Relaxed surfaces of HfO2 (Pa-3)

Miller indices refer to the conventional cell with roughly a = 5.1 Å. A slab's termination, or an adsorbate's site, needn't be the most stable one. Unless it was free, the lattice is the bulk crystal's, which may come from another functional.

A (111) slab (16 Hf and 32 O atoms), relaxed in r2SCAN with the first 18 atoms held:
48
Lattice="7.297 0 0 3.6485 6.3193 0 0 0 25.9184" pbc="T T F"
Hf 0 0 11.47
Hf 3.648 0 11.47
O 3.648 2.106 11.463
Hf 1.824 3.16 11.47
Hf 5.473 3.16 11.47
O 7.297 4.213 11.476
O 1.824 0.357 12.46
O 6.075 1.401 12.46
O 3.046 4.561 12.46
O 8.519 2.812 13.458
O 5.473 3.855 13.458
O 7.899 5.971 13.458
O 0 0 14.442
Hf 1.824 1.053 14.449
Hf 5.473 1.053 14.449
Hf 3.648 4.213 14.449
Hf 7.297 4.213 14.449
O 3.648 2.106 14.455
O 4.914 0.794 7.431
O 1.879 1.667 7.431
O 4.153 3.858 7.431
O 7.297 4.213 7.974
Hf 3.648 2.106 8.19
O 0 0 8.61
Hf 7.678 2.189 8.581
Hf 5.354 4.895 8.581
Hf 8.859 5.555 8.581
O 3.278 0.104 9.389
O 5.568 2.787 9.389
O 2.1 3.429 9.389
O 7.898 1.744 10.548
O 4.858 4.927 10.548
O 9.135 5.968 10.548
O 6.696 2.469 15.371
O 9.108 4.564 15.371
O 6.087 5.605 15.371
O 5.197 0.784 16.53
O 1.729 1.426 16.53
O 4.019 4.109 16.53
Hf 6.916 2.024 17.338
O 7.297 4.213 17.308
Hf 9.383 4.978 17.338
Hf 5.591 5.637 17.338
Hf 3.648 2.106 17.729
O 0 0 17.944
O 3.144 0.354 18.488
O 5.418 2.546 18.488
O 2.383 3.419 18.488

A (312) slab (32 Hf and 64 O atoms), relaxed in r2SCAN with the first 36 atoms held:
96
Lattice="8.9369 0 0 -2.979 11.1463 0 0 0 26.2597" pbc="T T F"
O 6.949 3.057 11.403
O 4.967 4.916 11.409
Hf 0 0 11.637
O 2.972 0 11.637
O 5.965 0 11.637
O 0.991 1.859 11.643
Hf 2.979 5.573 11.637
O 4.967 9.287 11.631
O 0.991 6.231 11.865
O -0.991 8.089 11.871
Hf 2.979 1.99 12.326
Hf 5.958 7.564 12.326
O 3.97 7.038 12.782
O 1.988 8.897 12.788
O 4.967 2.122 13.01
O -0.007 3.981 13.016
O 2.986 3.981 13.016
Hf 5.958 3.981 13.016
O 6.949 5.84 13.022
Hf 0 9.554 13.016
O 7.946 0.924 13.25
O -1.988 10.211 13.244
Hf 5.958 0.398 13.705
Hf 0 5.971 13.705
O 1.988 1.731 14.167
O 0.991 11.018 14.161
Hf 0 2.388 14.395
O 1.988 6.103 14.389
O 0.007 7.962 14.395
Hf 2.979 7.962 14.395
O 5.951 7.962 14.395
O 3.97 9.821 14.401
O 6.949 3.046 14.623
O 4.967 4.905 14.629
Hf 2.979 4.379 15.084
Hf 5.958 9.952 15.084
O 5.966 10.265 7.489
O 5.362 6.742 7.996
Hf 0.386 0.721 8.537
O 2.419 1.003 8.456
Hf 3.165 6.903 8.5
O 3.665 4.863 8.676
O 1.246 6.72 8.662
Hf 5.981 8.581 8.658
O -0.877 8.633 8.817
O 0.618 2.819 8.912
O 5.937 3.224 8.939
O 3.904 8.86 8.88
Hf 2.658 3.103 9.072
O 2.016 11.074 9.344
Hf 5.82 5.155 9.489
Hf 0.119 10.456 9.644
O 7.836 0.911 9.929
O -1.014 5.171 9.904
O -2.036 10.533 9.94
Hf -0.198 7.143 10.121
Hf 5.874 1.629 10.176
O 6.323 7.153 10.266
O 3.843 2.277 10.444
O 3.309 7.084 10.396
O 1.083 8.842 10.39
O 1.938 4.127 10.593
Hf 2.996 9.338 10.784
Hf -0.079 3.576 10.882
O 6.006 0.914 15.689
O 0.884 3.894 15.651
O -0.864 6.079 15.652
O 0.287 0.788 15.764
Hf 2.646 0.675 15.907
Hf 5.951 6.222 15.918
O -1.081 9.861 15.913
O 3.578 2.637 16.086
O 4.118 7.253 16.07
O 1.884 8.536 16.166
Hf -0.224 7.985 16.371
O 5.038 10.025 16.886
Hf 6.077 2.564 17.049
O 3.109 5.03 16.993
Hf 2.758 10.451 17.01
O 6.554 4.676 17.091
O 6.739 7.762 17.212
O 0.96 11.038 17.202
Hf -0.152 4.619 17.263
O 8.09 2.69 17.494
O 1.78 1.438 17.714
O 0.713 6.668 17.658
Hf 2.828 7.021 17.657
Hf 8.716 0.682 17.857
Hf 2.862 3.167 17.987
O 6.651 0.79 18.117
Hf 5.295 8.673 18.426
O 3.234 8.991 18.365
O 4.731 2.886 18.48
O 1.198 4.116 18.609
O 4.429 6.873 18.81
O 6.01 10.351 19.206

A (201) slab (20 Hf and 40 O atoms), relaxed in r2SCAN with the first 24 atoms held:
60
Lattice="5.1597 0 0 0 11.5375 0 0 0 26.1564" pbc="T T F"
O 0.864 5.774 10.961
O 0.864 0.767 11.342
Hf 2.58 4.615 11.348
Hf 0 10.384 11.348
O 4.296 8.463 11.353
O 4.296 3.456 11.734
O 1.716 8.082 12.115
Hf 2.58 1.154 12.501
O 1.716 3.075 12.496
Hf 0 6.922 12.501
O 3.444 10.77 12.507
O 3.444 5.763 12.888
O 0.864 10.389 13.269
O 0.864 5.382 13.65
O 4.296 1.54 13.66
Hf 0 3.461 13.655
Hf 2.58 9.23 13.655
O 4.296 8.071 14.041
O 1.716 1.159 14.422
Hf 0 0 14.809
O 3.444 3.848 14.814
Hf 2.58 5.769 14.809
O 1.716 7.69 14.804
O 3.444 10.378 15.195
O 1.375 10.382 7.417
O 3.277 1.328 7.501
O 1.257 4.559 7.497
Hf 2.321 3.007 8.123
O 3.54 8.397 8.448
Hf 0.223 9.183 8.446
Hf 2.498 11.497 8.623
O 1.062 1.472 8.724
O 0.96 7.3 8.842
O 4.057 3.662 8.961
Hf 0.239 5.322 9.067
O 4.305 10.672 9.465
O 1.418 3.697 9.871
O 3.497 5.978 10.044
O 1.5 9.735 10.005
Hf 2.63 7.842 10.089
Hf 5.025 2.166 10.214
O 3.263 1.281 10.493
O 0.683 3.334 15.663
Hf 2.445 2.449 15.942
Hf 0.05 8.31 16.067
O 0.917 10.174 16.113
O 4.079 6.418 16.152
O 3.998 0.918 16.286
O 1.725 5.481 16.691
Hf 2.819 10.831 17.089
O 1.477 0.953 17.195
O 3.54 8.853 17.314
O 3.641 3.143 17.433
Hf 5.078 4.656 17.533
Hf 2.803 6.969 17.711
O 0.96 7.756 17.708
Hf 4.901 1.608 18.034
O 3.837 0.056 18.659
O 0.697 3.287 18.656
O 3.954 5.771 18.74

A (211) slab (20 Hf and 40 O atoms), relaxed in r2SCAN with the first 24 atoms held:
60
Lattice="7.297 0 0 0 8.9369 0 0 0 25.8897" pbc="T T F"
O 6.694 3.97 11.008
O 4.87 1.988 11.365
O 3.648 7.946 11.355
Hf 1.824 0 11.713
Hf 5.473 0 11.713
O 1.824 2.972 11.713
O 1.824 5.965 11.713
O 0 0.991 12.07
O 6.075 6.949 12.061
O 4.251 4.967 12.418
Hf 0 2.979 12.766
Hf 3.648 2.979 12.766
O 3.046 0.991 13.114
O 0 4.967 13.462
O 1.222 7.946 13.471
O 5.473 2.986 13.819
Hf 1.824 5.958 13.819
Hf 5.473 5.958 13.819
O 5.473 8.93 13.819
O 2.427 3.97 14.167
O 3.648 6.949 14.177
O 0.603 1.988 14.525
Hf 0 0 14.873
Hf 3.648 0 14.873
O 1.684 0.168 7.568
O 4.414 1.926 8.322
Hf 3.401 0.221 8.625
O 3.406 7.202 8.798
Hf 0.258 0.412 8.889
O 7.146 2.39 8.911
O 1.134 5.221 9.25
Hf 5.204 3.201 9.648
O 5.398 5.448 9.631
O 5.668 8.843 9.607
Hf 1.393 3.386 9.829
O 3.35 3.95 9.844
O 2.041 1.129 9.905
Hf 3.484 6.03 10.35
O 0.727 7.91 10.255
Hf 7.14 6.021 10.581
O 3.584 1.939 15.487
O 4.934 5.013 15.494
O 6.81 6.993 15.463
O 1.78 8.648 15.844
Hf 5.267 3.044 15.949
O 1.842 5.483 15.922
Hf 1.788 3.12 16.073
O 5.94 0.917 16.384
O 3.962 7.907 16.639
O 7.166 3.969 16.734
Hf 3.698 5.766 17.068
O 3.663 3.768 17.198
Hf 0.25 6.073 17.157
O 1.662 1.736 17.507
O 5.528 6.341 17.929
Hf 5.458 8.477 17.872
Hf 2.15 8.799 17.853
O 2.109 6.496 18.135
O 0.182 8.114 18.117
O 3.922 0.131 18.91
